Relaxed crystal structures

NiIrWO6 (Cmm2), relaxed in r2SCAN:
{"group": "Cmm2", "cell": {"a": 6.383, "b": 6.638, "c": 9.065}, "sites": [["Ir", "2a", 0, 0, 0], ["W", "2a", 0, 0, 0.3458], ["W", "2a", 0, 0, 0.6886], ["Ir", "2b", 0, 0.5, 0.157], ["Ni", "2b", 0, 0.5, 0.4971], ["Ni", "2b", 0, 0.5, 0.8237], ["O", "4d", 0.3027, 0, -0.0062], ["O", "4d", 0.2959, 0, 0.3242], ["O", "4d", 0.2868, 0, 0.6555], ["O", "4e", 0, 0.1963, 0.1708], ["O", "4e", 0, 0.1917, 0.4932], ["O", "4e", 0, 0.2053, 0.825]]}

Ni2RuRe3O12 (Cmmm), relaxed in r2SCAN:
{"group": "Cmmm", "cell": {"a": 6.498, "b": 6.76, "c": 8.721}, "sites": [["Ni", "4k", 0, 0, 0.3337], ["Ru", "2a", 0, 0, 0], ["Re", "2c", 0.5, 0, 0.5], ["Re", "4l", 0, 0.5, 0.1532], ["O", "4h", 0.2141, 0, 0.5], ["O", "4i", 0, 0.2853, 0], ["O", "8n", 0, 0.3125, 0.3269], ["O", "8o", 0.2135, 0, 0.1574]]}

Ni2HfRe3O12 (Cmmm), relaxed in r2SCAN:
{"group": "Cmmm", "cell": {"a": 6.464, "b": 6.616, "c": 9.266}, "sites": [["Ni", "4k", 0, 0, 0.3389], ["Hf", "2a", 0, 0, 0], ["Re", "2c", 0.5, 0, 0.5], ["Re", "4l", 0, 0.5, 0.1743], ["O", "4h", 0.213, 0, 0.5], ["O", "4i", 0, 0.3123, 0], ["O", "8n", 0, 0.3108, 0.3349], ["O", "8o", 0.2071, 0, 0.1692]]}

Ni2RuWRe2O12 (Cmmm), relaxed in r2SCAN:
{"group": "Cmmm", "cell": {"a": 6.525, "b": 6.804, "c": 8.662}, "sites": [["Ni", "4k", 0, 0, 0.3338], ["Ru", "2a", 0, 0, 0], ["W", "2c", 0.5, 0, 0.5], ["Re", "4l", 0, 0.5, 0.1533], ["O", "4h", 0.2105, 0, 0.5], ["O", "4i", 0, 0.2855, 0], ["O", "8n", 0, 0.3121, 0.3301], ["O", "8o", 0.2149, 0, 0.1579]]}

Ni2RuW3O12 (Cmm2), relaxed in r2SCAN:
{"group": "Cmm2", "cell": {"a": 6.451, "b": 6.631, "c": 9.002}, "sites": [["W", "2a", 0, 0, 0.015], ["W", "2a", 0, 0, 0.3297], ["W", "2a", 0, 0, 0.6831], ["Ru", "2b", 0, 0.5, 0.5015], ["Ni", "2b", 0, 0.5, 0.1659], ["Ni", "2b", 0, 0.5, 0.838], ["O", "4d", 0.2871, 0, -0.0006], ["O", "4d", 0.2915, 0, 0.3368], ["O", "4d", 0.2909, 0, 0.6641], ["O", "4e", 0, 0.2033, 0.1715], ["O", "4e", 0, 0.1911, 0.5027], ["O", "4e", 0, 0.1956, 0.8331]]}

Ni2RuWRe2O11F (Amm2), relaxed in r2SCAN:
{"group": "Amm2", "cell": {"a": 8.687, "b": 6.779, "c": 6.584}, "sites": [["Ru", "2a", 0, 0, 0.0002], ["Ni", "4c", 0.3253, 0, 0], ["W", "2b", 0.5, 0, 0.4648], ["Re", "4c", 0.1519, 0, 0.5005], ["O", "2b", 0.5, 0, 0.1931], ["F", "2b", 0.5, 0, 0.7909], ["O", "4d", 0, 0.2856, 0.0007], ["O", "8f", 0.337, 0.3118, -0.0004], ["O", "4c", 0.1609, 0, 0.215], ["O", "4c", 0.1615, 0, 0.7858]]}

Ni2RuMoRe2O11F (Amm2), relaxed in r2SCAN:
{"group": "Amm2", "cell": {"a": 8.704, "b": 6.744, "c": 6.595}, "sites": [["Ru", "2a", 0, 0, 0.0012], ["Ni", "4c", 0.3243, 0, -0.0004], ["Mo", "2b", 0.5, 0, 0.4612], ["Re", "4c", 0.1539, 0, 0.5015], ["O", "2b", 0.5, 0, 0.1921], ["F", "2b", 0.5, 0, 0.7928], ["O", "4d", 0, 0.2853, 0.0009], ["O", "8f", 0.3271, 0.3107, 0], ["O", "4c", 0.1558, 0, 0.2178], ["O", "4c", 0.1561, 0, 0.7847]]}

Ni2RuRe3O11F (Amm2), relaxed in r2SCAN:
{"group": "Amm2", "cell": {"a": 8.728, "b": 6.742, "c": 6.564}, "sites": [["Ru", "2a", 0, 0, 0.0004], ["Ni", "4c", 0.3258, 0, 0.0014], ["Re", "2b", 0.5, 0, 0.4649], ["Re", "4c", 0.1526, 0, 0.5012], ["O", "2b", 0.5, 0, 0.1931], ["F", "2b", 0.5, 0, 0.7883], ["O", "4d", 0, 0.2856, 0], ["O", "8f", 0.3315, 0.3124, -0.0022], ["O", "4c", 0.1589, 0, 0.2148], ["O", "4c", 0.1589, 0, 0.7862]]}

Ni2RuTaRe2O11F (Amm2), relaxed in r2SCAN:
{"group": "Amm2", "cell": {"a": 8.708, "b": 6.773, "c": 6.613}, "sites": [["Ru", "2a", 0, 0, 0.0002], ["Ni", "4c", 0.3235, 0, 0], ["Ta", "2b", 0.5, 0, 0.4647], ["Re", "4c", 0.153, 0, 0.5006], ["O", "2b", 0.5, 0, 0.1867], ["F", "2b", 0.5, 0, 0.7921], ["O", "4d", 0, 0.2855, 0.0007], ["O", "8f", 0.3273, 0.3098, -0.0016], ["O", "4c", 0.1551, 0, 0.2178], ["O", "4c", 0.1558, 0, 0.783]]}

Ni2RuRe3O11F (Amm2), relaxed in PBE0:
{"group": "Amm2", "cell": {"a": 8.792, "b": 6.744, "c": 6.54}, "sites": [["Ru", "2a", 0, 0, 0.0011], ["Ni", "4c", 0.326, 0, -0.0023], ["Re", "2b", 0.5, 0, 0.4617], ["Re", "4c", 0.1515, 0, 0.5013], ["O", "2b", 0.5, 0, 0.1954], ["F", "2b", 0.5, 0, 0.7874], ["O", "4d", 0, 0.2871, -0.0002], ["O", "8f", 0.336, 0.3173, -0.001], ["O", "4c", 0.1629, 0, 0.2138], ["O", "4c", 0.1622, 0, 0.7877]]}

Ni2RuRe3O11F (Pmma), relaxed in r2SCAN:
{"group": "Pmma", "cell": {"a": 6.744, "b": 8.729, "c": 6.562}, "sites": [["Ru", "2e", 0.25, 0, 0.2526], ["Ni", "4k", 0.25, 0.3259, 0.2523], ["Re", "2f", 0.25, 0.5, 0.7177], ["Re", "4k", 0.25, 0.1525, 0.7527], ["O", "2f", 0.25, 0.5, 0.4451], ["F", "2f", 0.25, 0.5, 0.04], ["O", "4i", 0.5356, 0, 0.2504], ["O", "8l", 0.5626, 0.3313, 0.2502], ["O", "4k", 0.25, 0.1593, 0.4662], ["O", "4k", 0.25, 0.1586, 0.0377]]}

Ni2RuRe3O11F (P-1), relaxed in r2SCAN:
{"group": "P-1", "cell": {"a": 13.888, "b": 5.543, "c": 4.877, "alpha": 93.96, "beta": 91.6, "gamma": 88.08}, "sites": [["Ru", "2i", -0.0007, 0.6265, 0.2347], ["Ni", "2i", 0.3283, 0.6249, 0.245], ["Ni", "2i", 0.667, 0.6529, 0.2615], ["Re", "2i", 0.1757, 0.1299, 0.2278], ["Re", "2i", 0.4938, 0.12, 0.2142], ["Re", "2i", 0.8359, 0.1384, 0.2208], ["O", "2i", 0.2572, 0.1131, 0.9146], ["O", "2i", 0.0978, 0.1255, 0.5922], ["O", "2i", 0.2558, 0.3616, 0.3965], ["O", "2i", 0.0904, 0.3644, 0.0925], ["O", "2i", 0.5885, 0.1344, 0.9192], ["O", "2i", 0.4279, 0.1104, 0.5766], ["F", "2i", 0.5831, 0.3756, 0.4074], ["O", "2i", 0.415, 0.3601, 0.086], ["O", "2i", 0.9203, 0.1256, 0.9156], ["O", "2i", 0.7653, 0.1298, 0.5834], ["O", "2i", 0.9264, 0.3656, 0.4074], ["O", "2i", 0.7524, 0.3694, 0.1089]]}

Ni2RuRe3O11F (Cm), relaxed in r2SCAN:
{"group": "Cm", "cell": {"a": 6.706, "b": 6.619, "c": 8.469, "beta": 90.3}, "sites": [["Ni", "2a", 0, 0, 0], ["Re", "2a", 0.9675, 0, 0.3443], ["Re", "2a", -0.004, 0, 0.6586], ["Ni", "2a", 0.5011, 0, 0.5143], ["Re", "2a", 0.4968, 0, 0.8546], ["Ru", "2a", 0.5021, 0, 0.1559], ["O", "2a", 0.2837, 0, 0.9948], ["O", "2a", 0.7145, 0, 0.9958], ["F", "2a", 0.288, 0, 0.3381], ["O", "2a", 0.6995, 0, 0.338], ["O", "2a", 0.2879, 0, 0.6783], ["O", "2a", 0.7117, 0, 0.6796], ["O", "4b", 0.0063, 0.2151, 0.5], ["O", "4b", -0.0038, 0.1939, 0.1799], ["O", "4b", -0.0005, 0.2114, 0.8287]]}

Ni2RuWRe2O11F (P-1), relaxed in r2SCAN:
{"group": "P-1", "cell": {"a": 13.915, "b": 5.544, "c": 4.907, "alpha": 93.46, "beta": 91.58, "gamma": 88.37}, "sites": [["Ru", "2i", -0.0007, 0.6255, 0.2336], ["Ni", "2i", 0.327, 0.633, 0.2401], ["Ni", "2i", 0.6679, 0.6545, 0.2615], ["Re", "2i", 0.1755, 0.133, 0.2293], ["W", "2i", 0.4942, 0.1296, 0.2214], ["Re", "2i", 0.837, 0.1371, 0.2214], ["O", "2i", 0.256, 0.1147, 0.9165], ["O", "2i", 0.0974, 0.1266, 0.5922], ["O", "2i", 0.2545, 0.3637, 0.3965], ["O", "2i", 0.09, 0.3658, 0.0915], ["O", "2i", 0.5864, 0.1319, 0.9219], ["O", "2i", 0.4255, 0.1035, 0.5791], ["F", "2i", 0.5867, 0.3829, 0.4122], ["O", "2i", 0.415, 0.3672, 0.098], ["O", "2i", 0.9201, 0.1249, 0.9167], ["O", "2i", 0.7665, 0.1276, 0.5837], ["O", "2i", 0.9267, 0.3641, 0.4085], ["O", "2i", 0.7537, 0.3665, 0.1118]]}

Ni2RuWRe2O11F (P-1), relaxed in r2SCAN:
{"group": "P-1", "cell": {"a": 13.88, "b": 5.613, "c": 4.882, "alpha": 92.47, "beta": 90.73, "gamma": 88.67}, "sites": [["Ru", "2i", -0.0008, 0.6213, 0.2575], ["Ni", "2i", 0.3343, 0.672, 0.2425], ["Ni", "2i", 0.6663, 0.6307, 0.2534], ["Re", "2i", 0.1655, 0.1203, 0.2098], ["W", "2i", 0.496, 0.1817, 0.2537], ["Re", "2i", 0.8326, 0.1285, 0.2204], ["O", "2i", 0.2559, 0.1297, 0.9152], ["O", "2i", 0.0961, 0.1275, 0.5774], ["F", "2i", 0.2516, 0.3783, 0.3925], ["O", "2i", 0.0847, 0.3659, 0.0861], ["O", "2i", 0.5719, 0.1026, 0.9309], ["O", "2i", 0.4264, 0.1191, 0.567], ["O", "2i", 0.5886, 0.3684, 0.4098], ["O", "2i", 0.4152, 0.3915, 0.0974], ["O", "2i", 0.9232, 0.1286, 0.9137], ["O", "2i", 0.763, 0.1109, 0.5827], ["O", "2i", 0.9172, 0.3626, 0.4025], ["O", "2i", 0.7464, 0.3514, 0.0937]]}
